Relaxed structures: Fm-3m NaCl(100) on P-4m2 HgCdTe2(100) [zincblende (110)]

6 cells of NaCl(100) on 3 of HgCdTe2(100), with [011] along [011]; the film is strained by +2.1% and −4.0% in the plane and +0.5% along its normal. The learned potential PET-MAD placed the film on the substrate, for up to three pairs of terminations. DFT then relaxed up to 6 Å on each side of the interface, with the rest of the substrate held and the rest of the film rigid, and the same atoms of each slab alone.

The interface (15 Cd, 42 Cl, 15 Hg, 42 Na and 30 Te atoms), relaxed in r2SCAN+rVV10:
144
Lattice="4.6089 6.5552 0 -9.2178 6.5552 0 0 0 56" pbc="T T F"
Te 0.003 1.511 7.412
Te -4.606 8.066 7.412
Te 0.003 8.066 7.412
Cd -2.301 2.846 8.233
Cd -6.91 9.401 8.233
Cd -2.301 9.401 8.233
Hg 0.003 0.12 9.836
Hg -4.606 6.675 9.836
Hg 0.003 6.675 9.836
Te -6.912 4.975 10.004
Te -2.304 4.975 10.004
Te 2.305 4.975 10.004
Te 0 1.646 12.258
Cd -2.304 3.278 12.258
Cd 2.304 3.278 12.258
Te -4.609 8.201 12.258
Te 0 8.201 12.258
Cd -2.304 9.833 12.258
Hg 0 0 14.562
Te -2.304 4.909 14.562
Te 2.304 4.909 14.562
Hg -4.609 6.555 14.562
Hg 0 6.555 14.562
Te -2.304 11.464 14.562
Te 0 1.646 16.867
Cd -2.304 3.278 16.867
Cd 2.304 3.278 16.867
Te -4.609 8.201 16.867
Te 0 8.201 16.867
Cd -2.304 9.833 16.867
Hg 0 0 19.171
Te -2.304 4.909 19.171
Te 2.304 4.909 19.171
Hg -4.609 6.555 19.171
Hg 0 6.555 19.171
Te -2.304 11.464 19.171
Te 0 1.646 21.476
Cd -2.304 3.278 21.476
Cd 2.304 3.278 21.476
Te -4.609 8.201 21.476
Te 0 8.201 21.476
Cd -2.304 9.833 21.476
Hg 0 0 23.78
Te -2.304 4.909 23.78
Te 2.304 4.909 23.78
Hg -4.609 6.555 23.78
Hg 0 6.555 23.78
Te -2.304 11.464 23.78
Te -0.003 1.698 26.059
Cd -2.312 3.33 26.14
Te -0.006 8.239 26.068
Te -4.597 8.273 26.055
Cd 2.3 3.336 26.151
Cd -2.288 9.916 26.156
Hg -4.58 6.129 27.808
Hg 0.016 6.107 27.844
Hg -4.601 12.67 27.837
Te -2.306 4.768 28.548
Te 2.317 4.789 28.57
Te -2.289 11.367 28.562
Cl -3.333 6.655 31.741
Cl 2.059 7.707 31.686
Cl -6.386 8.77 31.748
Na -2.924 3.89 31.794
Cl -0.236 4.441 31.808
Na 2.439 4.955 31.841
Na -3.698 9.375 31.84
Cl -0.993 9.875 31.816
Cl -4.112 12.102 31.803
Na 0.137 1.724 31.872
Na -6.021 6.052 31.859
Na -0.632 7.164 31.9
Na 2.062 7.72 34.535
Cl 0.136 1.71 34.605
Cl -2.929 3.898 34.58
Na -0.243 4.439 34.581
Cl 2.445 4.988 34.596
Cl -6.01 6.075 34.603
Na -3.321 6.628 34.553
Cl -0.625 7.168 34.615
Na -6.392 8.807 34.556
Cl -3.704 9.355 34.598
Na -1.011 9.903 34.583
Na -4.088 12.093 34.581
Na 0.141 1.711 37.374
Na -2.931 3.896 37.374
Cl -0.243 4.442 37.374
Na 2.446 4.988 37.374
Na -6.004 6.081 37.374
Cl -3.315 6.627 37.374
Na -0.627 7.173 37.374
Cl 2.062 7.72 37.374
Cl -6.388 8.812 37.374
Na -3.699 9.358 37.374
Cl -1.011 9.905 37.374
Cl -4.083 12.09 37.374
Cl 0.141 1.711 40.165
Cl -2.931 3.896 40.165
Na -0.243 4.442 40.165
Cl 2.446 4.988 40.165
Cl -6.004 6.081 40.165
Na -3.315 6.627 40.165
Cl -0.627 7.173 40.165
Na 2.062 7.72 40.165
Na -6.388 8.812 40.165
Cl -3.699 9.358 40.165
Na -1.011 9.905 40.165
Na -4.083 12.09 40.165
Na 0.141 1.711 42.955
Na -2.931 3.896 42.955
Cl -0.243 4.442 42.955
Na 2.446 4.988 42.955
Na -6.004 6.081 42.955
Cl -3.315 6.627 42.955
Na -0.627 7.173 42.955
Cl 2.062 7.72 42.955
Cl -6.388 8.812 42.955
Na -3.699 9.358 42.955
Cl -1.011 9.905 42.955
Cl -4.083 12.09 42.955
Cl 0.145 1.713 45.732
Cl -2.928 3.898 45.732
Cl 2.449 4.99 45.732
Cl -6.001 6.083 45.732
Cl -0.624 7.175 45.732
Cl -3.696 9.36 45.732
Na -0.233 4.449 45.762
Na -3.305 6.634 45.762
Na 2.072 7.727 45.762
Na -6.378 8.819 45.762
Na -1.001 9.912 45.762
Na -4.073 12.097 45.762
Na 0.143 1.714 48.478
Na -2.929 3.899 48.478
Na 2.448 4.991 48.478
Na -6.002 6.084 48.478
Na -0.625 7.176 48.478
Na -3.697 9.361 48.478
Cl -0.241 4.443 48.587
Cl -3.314 6.628 48.587
Cl 2.063 7.721 48.587
Cl -6.386 8.813 48.587
Cl -1.009 9.906 48.587
Cl -4.082 12.091 48.587

The strained slab of Fm-3m NaCl(100) alone (42 Cl and 42 Na atoms), relaxed in r2SCAN+rVV10:
84
Lattice="4.6089 6.5552 0 -9.2178 6.5552 0 0 0 30.24" pbc="T T F"
Cl -0.246 4.447 6.706
Cl -3.319 6.633 6.702
Cl 2.06 7.727 6.704
Cl -6.393 8.82 6.703
Cl -1.016 9.91 6.704
Cl -4.09 12.095 6.7
Na 0.13 1.714 6.813
Na -2.937 3.901 6.81
Na 2.44 4.996 6.815
Na -6.008 6.091 6.811
Na -0.632 7.18 6.815
Na -3.705 9.365 6.81
Na -0.24 4.447 9.515
Cl -6.008 6.083 9.548
Na -3.319 6.628 9.513
Cl -0.63 7.177 9.549
Na 2.061 7.725 9.514
Na -6.393 8.814 9.512
Na -1.01 9.907 9.515
Na -4.086 12.09 9.511
Cl 0.144 1.715 9.551
Cl -2.932 3.9 9.551
Cl 2.445 4.994 9.553
Cl -3.705 9.358 9.551
Na 0.141 1.711 12.327
Na -2.931 3.896 12.327
Cl -0.243 4.442 12.327
Na 2.446 4.988 12.327
Na -6.004 6.081 12.327
Cl -3.315 6.627 12.327
Na -0.627 7.173 12.327
Cl 2.062 7.72 12.327
Cl -6.388 8.812 12.327
Na -3.699 9.358 12.327
Cl -1.011 9.905 12.327
Cl -4.083 12.09 12.327
Cl 0.141 1.711 15.117
Cl -2.931 3.896 15.117
Na -0.243 4.442 15.117
Cl 2.446 4.988 15.117
Cl -6.004 6.081 15.117
Na -3.315 6.627 15.117
Cl -0.627 7.173 15.117
Na 2.062 7.72 15.117
Na -6.388 8.812 15.117
Cl -3.699 9.358 15.117
Na -1.011 9.905 15.117
Na -4.083 12.09 15.117
Na 0.141 1.711 17.908
Na -2.931 3.896 17.908
Cl -0.243 4.442 17.908
Na 2.446 4.988 17.908
Na -6.004 6.081 17.908
Cl -3.315 6.627 17.908
Na -0.627 7.173 17.908
Cl 2.062 7.72 17.908
Cl -6.388 8.812 17.908
Na -3.699 9.358 17.908
Cl -1.011 9.905 17.908
Cl -4.083 12.09 17.908
Cl 0.145 1.713 20.685
Cl -2.928 3.898 20.685
Na -0.233 4.449 20.715
Cl 2.449 4.99 20.685
Cl -6.001 6.083 20.685
Na -3.305 6.634 20.715
Cl -0.624 7.175 20.685
Na 2.072 7.727 20.715
Na -6.378 8.819 20.715
Cl -3.696 9.36 20.685
Na -1.001 9.912 20.715
Na -4.073 12.097 20.715
Na 0.143 1.714 23.431
Na -2.929 3.899 23.431
Na 2.448 4.991 23.431
Na -6.002 6.084 23.431
Na -0.625 7.176 23.431
Na -3.697 9.361 23.431
Cl -0.241 4.443 23.54
Cl -3.314 6.628 23.54
Cl 2.063 7.721 23.54
Cl -6.386 8.813 23.54
Cl -1.009 9.906 23.54
Cl -4.082 12.091 23.54

The interface (15 Cd, 42 Cl, 15 Hg, 42 Na and 30 Te atoms), relaxed in r2SCAN+rVV10:
144
Lattice="4.6089 6.5552 0 -9.2178 6.5552 0 0 0 56" pbc="T T F"
Te -2.307 4.779 7.42
Te 2.302 4.779 7.42
Te -2.307 11.334 7.42
Hg -4.61 6.106 8.219
Hg -0.001 6.106 8.219
Hg -4.61 12.661 8.219
Cd -2.302 3.359 9.86
Cd 2.307 3.359 9.86
Cd -2.302 9.914 9.86
Te 0.002 1.704 9.962
Te -4.607 8.259 9.962
Te 0.002 8.259 9.962
Hg 0 0 12.242
Te -2.304 4.909 12.242
Te 2.304 4.909 12.242
Hg -4.609 6.555 12.242
Hg 0 6.555 12.242
Te -2.304 11.464 12.242
Te 0 1.646 14.547
Cd -2.304 3.278 14.547
Cd 2.304 3.278 14.547
Te -4.609 8.201 14.547
Te 0 8.201 14.547
Cd -2.304 9.833 14.547
Hg 0 0 16.851
Te -2.304 4.909 16.851
Te 2.304 4.909 16.851
Hg -4.609 6.555 16.851
Hg 0 6.555 16.851
Te -2.304 11.464 16.851
Te 0 1.646 19.156
Cd -2.304 3.278 19.156
Cd 2.304 3.278 19.156
Te -4.609 8.201 19.156
Te 0 8.201 19.156
Cd -2.304 9.833 19.156
Hg 0 0 21.46
Te -2.304 4.909 21.46
Te 2.304 4.909 21.46
Hg -4.609 6.555 21.46
Hg 0 6.555 21.46
Te -2.304 11.464 21.46
Te 0 1.646 23.765
Cd -2.304 3.278 23.765
Cd 2.304 3.278 23.765
Te -4.609 8.201 23.765
Te 0 8.201 23.765
Cd -2.304 9.833 23.765
Te -6.915 4.973 26.024
Te -2.318 4.987 26.007
Te 2.315 4.99 26.017
Hg 0.023 0.123 26.178
Hg 0.005 6.646 26.18
Hg -4.613 6.675 26.182
Cd -2.345 2.893 27.826
Cd -2.335 9.436 27.837
Cd -6.948 9.454 27.836
Te -0.041 1.554 28.57
Te -4.651 8.085 28.57
Te -0.033 8.102 28.568
Cl -5.013 4.328 31.654
Cl 0.376 5.384 31.73
Cl -5.794 9.834 31.711
Cl -1.957 2.185 31.776
Na 3.061 6.015 31.825
Cl -8.06 6.492 31.825
Na -5.379 7.071 31.756
Cl -2.688 7.626 31.821
Na -0.014 8.125 31.825
Na 0.743 2.662 31.863
Na -2.324 4.914 31.87
Na -3.092 10.339 31.909
Na -5.011 4.345 34.522
Na 0.371 5.429 34.541
Na -5.779 9.798 34.546
Na -1.939 2.152 34.573
Cl 0.752 2.696 34.599
Cl -2.324 4.878 34.597
Cl 3.053 5.975 34.581
Na -8.076 6.523 34.58
Cl -5.388 7.067 34.559
Na -2.7 7.607 34.587
Cl -0.014 8.164 34.581
Cl -3.091 10.339 34.615
Cl -1.94 2.144 37.367
Na 0.749 2.691 37.367
Cl -5.012 4.329 37.367
Na -2.324 4.876 37.367
Cl 0.365 5.422 37.367
Na 3.053 5.968 37.367
Cl -8.085 6.514 37.367
Na -5.396 7.061 37.367
Cl -2.708 7.607 37.367
Na -0.019 8.153 37.367
Cl -5.78 9.792 37.367
Na -3.092 10.338 37.367
Na -1.94 2.144 40.157
Cl 0.749 2.691 40.157
Na -5.012 4.329 40.157
Cl -2.324 4.876 40.157
Na 0.365 5.422 40.157
Cl 3.053 5.968 40.157
Na -8.085 6.514 40.157
Cl -5.396 7.061 40.157
Na -2.708 7.607 40.157
Cl -0.019 8.153 40.157
Na -5.78 9.792 40.157
Cl -3.092 10.338 40.157
Cl -1.94 2.144 42.948
Na 0.749 2.691 42.948
Cl -5.012 4.329 42.948
Na -2.324 4.876 42.948
Cl 0.365 5.422 42.948
Na 3.053 5.968 42.948
Cl -8.085 6.514 42.948
Na -5.396 7.061 42.948
Cl -2.708 7.607 42.948
Na -0.019 8.153 42.948
Cl -5.78 9.792 42.948
Na -3.092 10.338 42.948
Cl 0.752 2.693 45.725
Cl -2.32 4.878 45.725
Cl 3.057 5.97 45.725
Cl -5.393 7.063 45.725
Cl -0.016 8.155 45.725
Cl -3.089 10.34 45.725
Na -1.93 2.152 45.755
Na -5.002 4.337 45.755
Na 0.375 5.429 45.755
Na -8.075 6.522 45.755
Na -2.698 7.614 45.755
Na -5.77 9.799 45.755
Na 0.751 2.694 48.471
Na -2.322 4.879 48.471
Na 3.055 5.971 48.471
Na -5.394 7.064 48.471
Na -0.017 8.156 48.471
Na -3.09 10.341 48.471
Cl -1.938 2.146 48.58
Cl -5.01 4.331 48.58
Cl 0.367 5.423 48.58
Cl -8.083 6.516 48.58
Cl -2.706 7.608 48.58
Cl -5.779 9.793 48.58
